Relaxed crystal structures

Bi4Ti3O12 (I-43d), relaxed in PBEsol:
{"group": "I-43d", "cell": {"a": 10.725}, "sites": [["Bi", "16c", 0.0885, 0.0885, 0.0885], ["Ti", "12a", 0.375, 0, 0.25], ["O", "48e", 0.0699, 0.1251, 0.2854]]}

Ti3Sb4O12 (I-43d), relaxed in r2SCAN:
{"group": "I-43d", "cell": {"a": 10.848}, "sites": [["Sb", "16c", 0.1, 0.1, 0.1], ["Ti", "12a", 0.375, 0, 0.25], ["O", "48e", 0.0697, 0.1327, 0.2782]]}

Ba2TiO4 (Pnma), relaxed in r2SCAN:
{"group": "Pbnm", "cell": {"a": 5.786, "b": 12.609, "c": 7.752}, "sites": [["Ba", "4a", 0, 0, 0], ["Ba", "4c", 0.9895, 0.2838, 0.25], ["Ti", "4c", 0.4373, 0.0997, 0.25], ["O", "4c", 0.755, 0.0941, 0.25], ["O", "4c", 0.197, 0.4684, 0.25], ["O", "8d", 0.3034, 0.1634, 0.0646]]}

Bi4Ti3O12 (R-3), relaxed in r2SCAN:
{"group": "R-3", "cell": {"a": 5.537, "c": 25.912}, "sites": [["Bi", "6c", 0, 0, 0.2772], ["Bi", "6c", 0, 0, 0.1415], ["Ti", "3a", 0, 0, 0], ["Ti", "6c", 0, 0, 0.4179], ["O", "18f", 0.2328, 0.3326, 0.0425], ["O", "18f", 0.4337, 0.0145, 0.1229]]}
